Relaxed structures from a DFT study of the fcc Ir(111) / 3.5 N atoms per nm² / fcc Ir(111) junction

They can include metastable forms and reference structures, such as a clean host or a free molecule. Learned potentials proposed many of the starting structures, and made any amorphous part.

One of the parted halves (Ir45), relaxed in r2SCAN with the first 18 atoms held:
45
Lattice="8.1564 0 0 -4.0782 7.0637 0 0 0 34" pbc="T T F"
Ir 0.019 0.008 24.466
Ir 2.738 0.008 24.466
Ir 5.456 0.008 24.466
Ir -1.341 2.362 24.466
Ir 1.378 2.362 24.466
Ir 4.097 2.362 24.466
Ir -2.7 4.717 24.466
Ir 0.019 4.717 24.466
Ir 2.738 4.717 24.466
Ir 0.019 1.577 26.685
Ir 2.738 1.577 26.685
Ir 5.456 1.577 26.685
Ir -1.341 3.932 26.685
Ir 1.378 3.932 26.685
Ir 4.097 3.932 26.685
Ir -2.7 6.286 26.685
Ir 0.019 6.286 26.685
Ir 2.738 6.286 26.685
Ir 0.027 0.013 17.868
Ir 2.746 0.014 17.868
Ir 5.465 0.014 17.868
Ir -1.332 2.368 17.868
Ir 1.387 2.368 17.868
Ir 4.105 2.368 17.868
Ir -2.692 4.723 17.868
Ir 0.027 4.723 17.868
Ir 2.745 4.723 17.868
Ir 0.023 1.581 20.04
Ir 2.742 1.581 20.039
Ir 5.461 1.581 20.04
Ir -1.336 3.936 20.039
Ir 1.382 3.936 20.04
Ir 4.101 3.936 20.04
Ir -2.695 6.29 20.039
Ir 0.023 6.29 20.04
Ir 2.742 6.29 20.039
Ir 1.38 0.794 22.257
Ir 4.099 0.795 22.257
Ir 6.818 0.794 22.257
Ir 0.021 3.149 22.257
Ir 2.74 3.149 22.257
Ir 5.459 3.149 22.257
Ir -1.338 5.503 22.257
Ir 1.381 5.504 22.257
Ir 4.099 5.504 22.257

One of the parted halves (Ir45), relaxed in r2SCAN with the first 18 atoms held:
45
Lattice="8.1564 0 0 -4.0782 7.0637 0 0 0 34" pbc="T T F"
Ir 0 1.57 6.5
Ir 2.719 1.57 6.5
Ir 5.438 1.57 6.5
Ir -1.359 3.924 6.5
Ir 1.359 3.924 6.5
Ir 4.078 3.924 6.5
Ir -2.719 6.279 6.5
Ir 0 6.279 6.5
Ir 2.719 6.279 6.5
Ir 1.359 0.785 8.72
Ir 4.078 0.785 8.72
Ir 6.797 0.785 8.72
Ir 0 3.139 8.72
Ir 2.719 3.139 8.72
Ir 5.438 3.139 8.72
Ir -1.359 5.494 8.72
Ir 1.359 5.494 8.72
Ir 4.078 5.494 8.72
Ir 1.355 2.351 10.928
Ir 4.074 2.351 10.928
Ir 6.793 2.351 10.928
Ir -0.004 4.706 10.928
Ir 2.715 4.706 10.928
Ir 5.434 4.706 10.928
Ir -1.363 7.06 10.928
Ir 1.355 7.06 10.928
Ir 4.074 7.06 10.928
Ir -0.008 1.563 13.145
Ir 2.711 1.563 13.146
Ir 5.43 1.563 13.146
Ir -1.367 3.918 13.147
Ir 1.352 3.918 13.146
Ir 4.071 3.918 13.146
Ir -2.726 6.272 13.146
Ir -0.008 6.272 13.146
Ir 2.712 6.272 13.147
Ir 1.348 0.775 15.317
Ir 4.066 0.776 15.317
Ir 6.785 0.775 15.317
Ir -0.012 3.13 15.317
Ir 2.707 3.13 15.317
Ir 5.426 3.13 15.317
Ir -1.371 5.484 15.317
Ir 1.348 5.485 15.317
Ir 4.066 5.485 15.317

One of the parted halves (Ir45N2), relaxed in r2SCAN with the first 18 atoms held:
47
Lattice="8.1564 0 0 -4.0782 7.0637 0 0 0 34" pbc="T T F"
Ir 0.019 0.008 24.466
Ir 2.738 0.008 24.466
Ir 5.456 0.008 24.466
Ir -1.341 2.362 24.466
Ir 1.378 2.362 24.466
Ir 4.097 2.362 24.466
Ir -2.7 4.717 24.466
Ir 0.019 4.717 24.466
Ir 2.738 4.717 24.466
Ir 0.019 1.577 26.685
Ir 2.738 1.577 26.685
Ir 5.456 1.577 26.685
Ir -1.341 3.932 26.685
Ir 1.378 3.932 26.685
Ir 4.097 3.932 26.685
Ir -2.7 6.286 26.685
Ir 0.019 6.286 26.685
Ir 2.738 6.286 26.685
N 2.745 1.584 16.702
N -1.331 3.939 16.706
Ir -1.334 2.315 17.794
Ir 1.365 2.377 17.807
Ir 4.123 2.379 17.807
Ir -2.738 4.748 17.794
Ir 0.073 4.75 17.795
Ir -1.336 7.055 17.807
Ir 2.744 4.769 17.87
Ir 1.425 7.053 17.869
Ir 4.059 7.051 17.868
Ir 0.031 1.59 20.027
Ir 5.452 1.595 20.026
Ir 1.373 3.923 20.026
Ir 4.109 3.921 20.026
Ir -2.683 6.293 20.027
Ir 0.007 6.289 20.026
Ir 2.742 1.581 20.117
Ir -1.338 3.935 20.109
Ir 2.742 6.29 20.079
Ir 1.376 0.792 22.26
Ir 4.104 0.792 22.262
Ir 6.818 0.79 22.255
Ir 0.024 3.148 22.261
Ir 5.456 3.148 22.261
Ir 2.741 3.155 22.262
Ir -1.338 5.507 22.262
Ir 1.386 5.507 22.253
Ir 4.096 5.506 22.255
